Relaxed crystal structures

AuTeI (P21/c), relaxed in r2SCAN+rVV10:
{"group": "P2_1/c", "cell": {"a": 7.28, "b": 7.678, "c": 7.307, "beta": 105.58}, "sites": [["Au", "4e", 0.9687, 0.1371, 0.2336], ["Te", "4e", 0.1765, 0.1342, 0.9862], ["I", "4e", 0.6788, 0.0903, 0.3939]]}

IrTeI (P21/c), relaxed in r2SCAN+rVV10:
{"group": "P2_1/c", "cell": {"a": 5.987, "b": 7.935, "c": 6.906, "beta": 90.18}, "sites": [["Ir", "4e", 0.995, 0.1251, 0.2495], ["Te", "4e", 0.228, 0.1264, 0.9253], ["I", "4e", 0.7662, 0.1233, 0.5954]]}

IrTe2I (Pca21), relaxed in r2SCAN+rVV10:
{"group": "Pca2_1", "cell": {"a": 6.388, "b": 10.688, "c": 6.442}, "sites": [["Ir", "4a", -0.0121, 0.1422, 0.5], ["Te", "4a", 0.3746, 0.0802, 0.3819], ["Te", "4a", 0.6251, 0.235, 0.6387], ["I", "4a", 0.0852, 0.3812, 0.6168]]}

Hg2TeI (C2/c), relaxed in r2SCAN+rVV10:
{"group": "C2/c", "cell": {"a": 22.045, "b": 6.985, "c": 7.238, "beta": 90.08}, "sites": [["Hg", "8f", 0.182, 0.0278, 0.9783], ["Hg", "8f", 0.0596, 0.2926, 0.2547], ["Te", "8f", 0.1871, 0.2845, 0.2574], ["I", "8f", 0.086, 0.7667, 0.2437]]}

Hg3Te2I2 (Pmmn), no spin, relaxed in r2SCAN+rVV10:
{"group": "Pmmn", "origin": 2, "cell": {"a": 7.309, "b": 9.675, "c": 7.127}, "sites": [["Hg", "4c", 0, 0, 0], ["Hg", "2a", 0.25, 0.25, 0.3495], ["Te", "4e", 0.25, 0.9754, 0.2766], ["I", "2a", 0.25, 0.25, 0.7727], ["I", "2b", 0.25, 0.75, 0.7618]]}
